Relaxed structures from a DFT study of interstitial Ru at the Lomer edge dislocation in Si (Fd-3m)

They can include metastable forms and reference structures, such as a clean host or a free molecule. Learned potentials proposed many of the starting structures, and made any amorphous part.

The defect in the dipole's cell (RuSi560, charge -1, net moment 1 μB), relaxed in r2SCAN:
561
Lattice="19.118 -19.3038 -1.9265 19.1181 19.3038 1.9234 0 0 15.3992" pbc="T T T"
Si 29.575 -4.77 -0.097
Si 19.211 -17.242 0
Si 21.225 -15.856 0.001
Si 17.397 -15.838 0.001
Si 15.893 -11.688 0.004
Si 19.637 -11.73 0.003
Si 23.479 -11.714 0.001
Si 12.127 -11.567 0.004
Si 14.05 -10.301 0.005
Si 17.782 -10.322 0.004
Si 21.558 -10.329 0.004
Si 25.458 -10.344 0
Si 8.284 -6.477 0.004
Si 12.119 -6.477 0.004
Si 15.825 -6.314 0.004
Si 19.531 -6.188 0.002
Si 31.443 -6.196 -0.035
Si 23.42 -6.129 0.008
Si 27.418 -5.992 0.002
Si 10.201 -5.239 0.003
Si 6.506 -5.024 0.003
Si 13.898 -5.025 0.004
Si 17.571 -4.813 0.005
Si 21.387 -4.789 0.005
Si 33.424 -4.773 -0.015
Si 25.313 -4.673 -0.018
Si 9.003 -1.242 0.002
Si 11.381 -1.244 0.003
Si 5.425 -0.759 0.002
Si 14.952 -0.759 0.001
Si 1.565 -0.702 0
Si 18.8 -0.693 -0.001
Si 35.941 -0.663 -0.009
Si 22.636 -0.636 -0.012
Si 32.026 -0.546 -0.038
Si 28.002 -2.333 0.543
Si 29.807 -3.287 1.748
Si 18.869 -18.586 1.927
Si 17.586 -14.483 1.926
Si 21.404 -14.484 1.926
Si 19.537 -13.099 1.928
Si 23.403 -13.118 1.926
Si 15.819 -13.006 1.926
Si 10.2 -9.021 1.93
Si 14.05 -9.018 1.931
Si 17.785 -8.984 1.93
Si 21.561 -8.937 1.929
Si 25.463 -8.904 1.923
Si 29.33 -8.917 1.921
Si 8.271 -7.752 1.93
Si 12.129 -7.752 1.929
Si 15.892 -7.627 1.931
Si 19.627 -7.555 1.929
Si 23.477 -7.542 1.927
Si 27.399 -7.455 1.909
Si 10.19 -3.994 1.928
Si 6.595 -3.723 1.928
Si 13.786 -3.726 1.929
Si 17.336 -3.459 1.929
Si 21.095 -3.429 1.928
Si 33.634 -3.374 1.91
Si 24.909 -3.327 1.915
Si 8.508 -2.475 1.928
Si 11.873 -2.477 1.929
Si 5.008 -2.093 1.928
Si 15.365 -2.092 1.928
Si 19.118 -2.037 1.927
Si 22.89 -2.003 1.923
Si 35.67 -2.024 1.918
Si 31.812 -1.921 1.879
Si 26.362 -1.531 1.934
Si 7.943 1.905 1.927
Si 12.437 1.903 1.928
Si 3.948 2.032 1.927
Si 16.428 2.032 1.929
Si 20.275 2.07 1.931
Si 34.531 2.1 1.919
Si 24.03 2.153 1.949
Si 30.977 2.438 1.913
Si 27.595 2.453 1.915
Si 10.19 3.123 1.927
Si 6.05 3.356 1.927
Si 14.33 3.352 1.927
Si 18.268 3.448 1.929
Si 22.066 3.502 1.94
Si 25.683 3.719 1.925
Si 32.903 3.694 1.921
Si 29.295 3.962 1.917
Si 8.263 7.502 1.926
Si 12.136 7.49 1.924
Si 16.046 7.566 1.925
Si 19.876 7.573 1.928
Si 23.616 7.622 1.928
Si 27.383 7.738 1.928
Si 10.205 8.939 1.922
Si 14.074 8.926 1.921
Si 17.959 8.962 1.925
Si 21.73 8.984 1.927
Si 25.463 9.005 1.928
Si 29.315 9.004 1.927
Si 23.702 12.988 1.926
Si 16.177 13.114 1.917
Si 20.014 13.101 1.924
Si 18.162 14.492 1.922
Si 21.958 14.488 1.926
Si 25.457 -10.341 3.848
Si 27.363 -5.975 3.808
Si 31.306 -6.031 3.832
Si 25.267 -4.693 3.839
Si 33.379 -4.741 3.844
Si 29.364 -4.533 3.787
Si 35.933 -0.665 3.848
Si 31.996 -0.56 3.834
Si 34.118 0.763 3.843
Si 28.097 1.237 3.846
Si 30.49 1.201 3.839
Si 33.009 5.002 3.846
Si 29.307 5.214 3.845
Si 31.227 6.454 3.848
Si 18.369 15.861 3.847
Si 20.356 17.255 3.85
Si 19.211 -17.242 3.852
Si 21.226 -15.855 3.852
Si 17.398 -15.839 3.851
Si 15.891 -11.692 3.853
Si 19.635 -11.731 3.854
Si 23.478 -11.712 3.851
Si 12.122 -11.579 3.855
Si 14.044 -10.308 3.855
Si 17.779 -10.323 3.854
Si 21.556 -10.33 3.854
Si 8.28 -6.476 3.854
Si 12.115 -6.476 3.855
Si 15.821 -6.314 3.856
Si 19.52 -6.192 3.858
Si 23.391 -6.143 3.855
Si 10.197 -5.239 3.854
Si 6.5 -5.023 3.854
Si 13.895 -5.025 3.855
Si 17.565 -4.812 3.854
Si 21.372 -4.791 3.853
Si 9.003 -1.242 3.854
Si 11.382 -1.243 3.855
Si 5.423 -0.759 3.854
Si 14.958 -0.759 3.855
Si 1.56 -0.703 3.853
Si 18.814 -0.697 3.859
Si 22.666 -0.652 3.864
Si 7.553 0.553 3.853
Si 12.829 0.553 3.854
Si 3.618 0.677 3.853
Si 16.76 0.68 3.856
Si 20.62 0.727 3.857
Si 24.427 0.839 3.903
Si 10.192 4.585 3.852
Si 14.211 4.748 3.853
Si 6.175 4.755 3.852
Si 18.103 4.814 3.856
Si 21.902 4.844 3.865
Si 25.605 5.018 3.854
Si 12.155 6.046 3.852
Si 8.235 6.054 3.852
Si 16.108 6.17 3.854
Si 19.959 6.214 3.858
Si 23.678 6.31 3.853
Si 27.393 6.46 3.852
Si 14.097 10.341 3.863
Si 17.975 10.346 3.854
Si 21.739 10.317 3.854
Si 25.468 10.287 3.854
Si 16.065 11.728 3.852
Si 19.899 11.74 3.852
Si 23.627 11.678 3.853
Si 12.187 11.777 3.862
Si 22.153 15.844 3.851
Si 26.516 -0.438 3.973
Si 29.319 -3.085 5.741
Si 18.86 -18.588 5.776
Si 17.587 -14.483 5.778
Si 21.405 -14.482 5.777
Si 19.538 -13.097 5.78
Si 23.403 -13.115 5.777
Si 15.82 -13.006 5.779
Si 10.199 -9.02 5.779
Si 14.048 -9.02 5.779
Si 17.78 -8.988 5.781
Si 21.556 -8.939 5.781
Si 25.459 -8.896 5.768
Si 29.315 -8.895 5.764
Si 8.27 -7.751 5.779
Si 12.127 -7.752 5.779
Si 15.89 -7.629 5.78
Si 19.621 -7.559 5.783
Si 23.468 -7.543 5.782
Si 27.385 -7.428 5.753
Si 10.195 -3.992 5.779
Si 6.589 -3.721 5.779
Si 13.803 -3.723 5.779
Si 17.379 -3.456 5.78
Si 21.2 -3.426 5.784
Si 25.142 -3.325 5.786
Si 33.483 -3.341 5.769
Si 8.508 -2.475 5.779
Si 11.883 -2.477 5.779
Si 4.996 -2.094 5.778
Si 15.393 -2.094 5.779
Si 19.183 -2.044 5.781
Si 23.034 -2.003 5.786
Si 35.587 -2.017 5.772
Si 27.028 -1.875 5.81
Si 31.586 -1.893 5.766
Si 7.943 1.905 5.778
Si 12.439 1.903 5.779
Si 3.948 2.032 5.778
Si 16.434 2.03 5.781
Si 20.287 2.065 5.785
Si 24.044 2.144 5.821
Si 34.531 2.097 5.772
Si 30.992 2.446 5.768
Si 27.617 2.473 5.775
Si 10.191 3.123 5.778
Si 6.05 3.357 5.778
Si 14.333 3.351 5.779
Si 18.277 3.443 5.78
Si 22.076 3.497 5.797
Si 25.691 3.717 5.78
Si 32.913 3.701 5.772
Si 29.313 3.977 5.777
Si 8.261 7.504 5.777
Si 12.134 7.494 5.777
Si 16.048 7.564 5.783
Si 19.878 7.573 5.783
Si 23.62 7.618 5.781
Si 27.388 7.732 5.78
Si 10.2 8.944 5.775
Si 14.077 8.923 5.785
Si 17.96 8.961 5.78
Si 21.733 8.982 5.779
Si 25.466 9.001 5.779
Si 29.316 9.001 5.778
Si 23.694 12.991 5.777
Si 16.14 13.132 5.776
Si 19.997 13.107 5.777
Si 18.14 14.499 5.775
Si 21.946 14.489 5.776
Si 19.209 -17.243 7.7
Si 21.225 -15.856 7.701
Si 17.395 -15.841 7.701
Si 15.891 -11.692 7.706
Si 19.639 -11.726 7.706
Si 23.48 -11.707 7.7
Si 12.128 -11.571 7.705
Si 10.199 -10.301 7.704
Si 14.049 -10.303 7.705
Si 17.78 -10.324 7.707
Si 21.56 -10.322 7.711
Si 25.457 -10.331 7.699
Si 8.28 -6.475 7.703
Si 12.117 -6.476 7.704
Si 15.825 -6.313 7.705
Si 19.529 -6.189 7.707
Si 23.4 -6.144 7.714
Si 27.355 -6.003 7.697
Si 31.28 -6.019 7.691
Si 10.198 -5.238 7.703
Si 6.498 -5.024 7.703
Si 13.898 -5.025 7.704
Si 17.574 -4.814 7.705
Si 21.39 -4.794 7.711
Si 25.287 -4.711 7.718
Si 33.349 -4.734 7.696
Si 29.315 -4.538 7.691
Si 9.005 -1.241 7.703
Si 11.386 -1.244 7.704
Si 5.419 -0.76 7.703
Si 14.97 -0.761 7.704
Si 1.552 -0.704 7.702
Si 18.838 -0.703 7.708
Si 22.709 -0.659 7.716
Si 35.916 -0.664 7.698
Si 31.97 -0.549 7.698
Si 7.551 0.552 7.702
Si 12.836 0.55 7.703
Si 3.613 0.676 7.702
Si 16.774 0.674 7.704
Si 20.647 0.718 7.707
Si 24.51 0.782 7.721
Si 34.104 0.765 7.697
Si 28.112 1.237 7.703
Si 30.497 1.229 7.706
Si 10.192 4.587 7.702
Si 14.212 4.749 7.703
Si 6.175 4.757 7.702
Si 18.108 4.81 7.705
Si 21.908 4.838 7.719
Si 25.612 5.013 7.709
Si 33.011 5 7.703
Si 29.311 5.207 7.716
Si 12.153 6.048 7.702
Si 8.233 6.056 7.702
Si 16.113 6.165 7.704
Si 19.964 6.211 7.708
Si 23.684 6.305 7.706
Si 27.398 6.457 7.706
Si 31.229 6.451 7.708
Si 21.734 10.319 7.702
Si 25.466 10.289 7.702
Si 14.069 10.375 7.697
Si 17.963 10.355 7.7
Si 16.051 11.738 7.7
Si 19.892 11.742 7.701
Si 23.624 11.678 7.702
Si 12.148 11.836 7.691
Si 22.13 15.847 7.701
Si 18.309 15.871 7.699
Si 20.323 17.256 7.7
Si 26.646 -0.54 7.756
Si 18.864 -18.588 9.624
Si 17.588 -14.481 9.624
Si 21.405 -14.482 9.625
Si 19.538 -13.097 9.627
Si 23.405 -13.114 9.625
Si 15.818 -13.007 9.632
Si 10.2 -9.019 9.629
Si 14.052 -9.016 9.629
Si 17.787 -8.983 9.631
Si 21.568 -8.926 9.64
Si 25.461 -8.898 9.631
Si 29.318 -8.901 9.623
Si 8.27 -7.751 9.628
Si 12.129 -7.751 9.629
Si 15.895 -7.626 9.63
Si 19.629 -7.554 9.634
Si 27.386 -7.441 9.635
Si 10.197 -3.992 9.628
Si 6.59 -3.721 9.627
Si 13.806 -3.723 9.629
Si 17.386 -3.456 9.63
Si 21.214 -3.423 9.638
Si 33.476 -3.34 9.623
Si 29.31 -3.09 9.644
Si 8.509 -2.476 9.627
Si 11.885 -2.478 9.628
Si 4.996 -2.095 9.627
Si 15.398 -2.095 9.629
Si 19.192 -2.046 9.633
Si 23.052 -2.002 9.648
Si 35.583 -2.019 9.622
Si 31.577 -1.896 9.626
Si 7.942 1.904 9.626
Si 12.442 1.901 9.627
Si 3.947 2.031 9.627
Si 16.44 2.027 9.628
Si 20.297 2.059 9.631
Si 24.084 2.102 9.648
Si 34.529 2.095 9.624
Si 27.61 2.435 9.649
Si 30.992 2.444 9.647
Si 10.191 3.122 9.625
Si 14.336 3.348 9.626
Si 6.049 3.356 9.626
Si 18.286 3.437 9.625
Si 22.102 3.471 9.63
Si 25.701 3.706 9.634
Si 32.912 3.7 9.632
Si 29.3 3.956 9.646
Si 8.26 7.51 9.624
Si 12.127 7.502 9.621
Si 16.04 7.572 9.621
Si 19.868 7.585 9.621
Si 23.619 7.623 9.627
Si 27.388 7.737 9.628
Si 14.066 8.938 9.617
Si 10.195 8.957 9.62
Si 17.952 8.969 9.622
Si 21.73 8.984 9.625
Si 25.466 9.005 9.626
Si 23.69 12.992 9.626
Si 16.121 13.142 9.622
Si 19.987 13.111 9.625
Si 18.125 14.5 9.624
Si 21.939 14.489 9.625
Si 23.486 -7.523 9.654
Si 25.169 -3.315 9.652
Si 27.041 -1.848 9.725
Si 19.213 -17.24 11.547
Si 21.227 -15.855 11.549
Si 17.4 -15.836 11.547
Si 31.308 -6.047 11.537
Si 33.367 -4.746 11.544
Si 1.556 -0.704 11.55
Si 35.923 -0.665 11.547
Si 34.106 0.759 11.547
Si 10.191 4.586 11.548
Si 14.209 4.749 11.546
Si 6.175 4.757 11.55
Si 18.104 4.81 11.544
Si 21.892 4.856 11.529
Si 12.151 6.048 11.544
Si 8.233 6.056 11.548
Si 16.112 6.162 11.539
Si 19.953 6.221 11.537
Si 23.68 6.308 11.548
Si 21.733 10.32 11.549
Si 14.072 10.368 11.538
Si 17.963 10.353 11.547
Si 16.05 11.736 11.544
Si 19.891 11.742 11.548
Si 23.624 11.678 11.55
Si 12.152 11.825 11.537
Si 18.306 15.871 11.549
Si 20.321 17.255 11.549
Si 15.892 -11.689 11.554
Si 19.637 -11.73 11.553
Si 23.479 -11.712 11.551
Si 12.126 -11.57 11.554
Si 10.197 -10.3 11.553
Si 14.048 -10.303 11.553
Si 17.781 -10.323 11.554
Si 21.558 -10.329 11.556
Si 25.458 -10.34 11.553
Si 8.282 -6.475 11.553
Si 12.12 -6.475 11.553
Si 15.83 -6.311 11.554
Si 19.539 -6.184 11.558
Si 23.434 -6.101 11.586
Si 27.372 -5.984 11.563
Si 10.2 -5.238 11.553
Si 6.501 -5.024 11.552
Si 13.901 -5.025 11.554
Si 17.58 -4.812 11.556
Si 21.4 -4.787 11.568
Si 25.329 -4.638 11.623
Si 29.36 -4.563 11.563
Si 9.006 -1.241 11.552
Si 11.386 -1.244 11.553
Si 5.422 -0.76 11.551
Si 14.968 -0.761 11.552
Si 18.834 -0.7 11.556
Si 22.703 -0.65 11.574
Si 31.979 -0.561 11.559
Si 7.553 0.552 11.551
Si 12.835 0.551 11.552
Si 3.616 0.676 11.551
Si 16.771 0.675 11.553
Si 20.642 0.72 11.556
Si 24.518 0.774 11.566
Si 28.083 1.178 11.585
Si 30.478 1.201 11.57
Si 25.608 5.018 11.553
Si 33.009 5.001 11.559
Si 29.311 5.219 11.558
Si 27.394 6.462 11.553
Si 31.231 6.457 11.553
Si 25.466 10.289 11.551
Si 22.129 15.846 11.55
Si 26.604 -0.623 11.778
Si 23.992 2.18 13.418
Si 14.083 8.911 13.448
Si 18.874 -18.586 13.472
Si 17.587 -14.482 13.475
Si 21.404 -14.484 13.475
Si 19.537 -13.099 13.477
Si 23.403 -13.118 13.475
Si 15.82 -13.004 13.479
Si 10.2 -9.019 13.478
Si 14.051 -9.016 13.478
Si 17.785 -8.985 13.478
Si 21.564 -8.934 13.479
Si 25.465 -8.901 13.478
Si 29.33 -8.917 13.468
Si 8.271 -7.751 13.477
Si 12.129 -7.752 13.478
Si 15.893 -7.627 13.478
Si 19.627 -7.558 13.479
Si 23.479 -7.537 13.487
Si 27.399 -7.449 13.478
Si 10.199 -3.992 13.478
Si 6.594 -3.723 13.477
Si 13.806 -3.723 13.478
Si 17.384 -3.454 13.479
Si 21.221 -3.408 13.486
Si 33.545 -3.358 13.471
Si 29.448 -3.154 13.531
Si 25.323 -3.139 13.549
Si 8.511 -2.477 13.476
Si 11.886 -2.477 13.478
Si 5.004 -2.094 13.477
Si 15.395 -2.093 13.478
Si 19.189 -2.042 13.482
Si 23.075 -2.005 13.49
Si 35.622 -2.026 13.47
Si 31.653 -1.947 13.472
Si 7.943 1.905 13.475
Si 12.436 1.903 13.474
Si 3.949 2.032 13.475
Si 16.425 2.033 13.473
Si 20.272 2.072 13.472
Si 34.536 2.103 13.465
Si 30.977 2.437 13.492
Si 27.605 2.469 13.473
Si 10.19 3.124 13.474
Si 6.051 3.357 13.475
Si 14.327 3.353 13.473
Si 18.266 3.447 13.473
Si 22.045 3.526 13.451
Si 25.676 3.715 13.475
Si 32.903 3.692 13.484
Si 29.303 3.973 13.485
Si 8.261 7.502 13.474
Si 12.134 7.491 13.469
Si 16.052 7.557 13.46
Si 19.878 7.571 13.471
Si 23.617 7.62 13.474
Si 27.385 7.738 13.477
Si 10.2 8.942 13.47
Si 17.961 8.958 13.468
Si 21.731 8.983 13.473
Si 25.463 9.004 13.476
Si 23.693 12.991 13.474
Si 16.136 13.134 13.468
Si 19.995 13.108 13.473
Si 18.135 14.497 13.472
Si 21.945 14.488 13.475
Ru 27.303 -1.896 13.717
Si 26.318 -0.408 15.267
Si 12.205 11.751 15.349
Si 7.554 0.554 15.401
Si 12.826 0.554 15.401
Si 3.621 0.678 15.401
Si 16.75 0.682 15.399
Si 20.6 0.732 15.401
Si 34.13 0.772 15.386
Si 24.337 0.923 15.354
Si 28.048 1.191 15.382
Si 30.463 1.174 15.405
Si 10.192 4.585 15.4
Si 14.211 4.748 15.399
Si 6.175 4.755 15.401
Si 18.101 4.814 15.4
Si 21.901 4.843 15.402
Si 25.6 5.019 15.398
Si 33.01 5.005 15.401
Si 29.308 5.225 15.403
Si 12.155 6.046 15.397
Si 8.235 6.053 15.399
Si 16.107 6.17 15.396
Si 19.959 6.213 15.401
Si 23.676 6.312 15.401
Si 27.389 6.463 15.402
Si 31.23 6.459 15.403
Si 14.108 10.323 15.368
Si 17.977 10.343 15.393
Si 21.739 10.316 15.398
Si 25.467 10.288 15.401
Si 16.068 11.722 15.387
Si 19.9 11.738 15.396
Si 23.627 11.678 15.399
Si 22.143 15.845 15.4
Si 18.338 15.866 15.397
Si 20.34 17.254 15.398
